Relaxed surfaces of Cs2Ca2TeO6 (R-3)

Miller indices refer to the conventional cell with roughly a = 5.8 Å, c = 20.9 Å. A slab's termination, or an adsorbate's site, needn't be the most stable one. Unless it was free, the lattice is the bulk crystal's, which may come from another functional.

A (0001) slab (4 Ca, 4 Cs, 12 O and 2 Te atoms), relaxed in r2SCAN:
22
Lattice="5.8527 0 0 -2.9263 5.0686 0 0 0 29.7989" pbc="T T F"
Cs 0 0 8.377
O -0.726 1.893 10.352
O 1.65 3.494 10.352
O -0.924 4.751 10.352
Ca 2.926 1.69 11.167
Te 0 3.379 11.393
Ca 0 0 11.766
O 0.905 2.026 12.497
O -1.624 3.272 12.497
O 0.719 4.839 12.497
Cs 2.926 1.69 14.655
Cs 0 3.379 15.144
O 2.207 0.229 17.302
O 4.55 1.797 17.302
O 2.021 3.042 17.302
Ca 0 0 18.033
Te 2.926 1.69 18.406
Ca 0 3.379 18.632
O 3.851 0.318 19.447
O 1.276 1.575 19.447
O 3.652 3.176 19.447
Cs 0 0 21.422
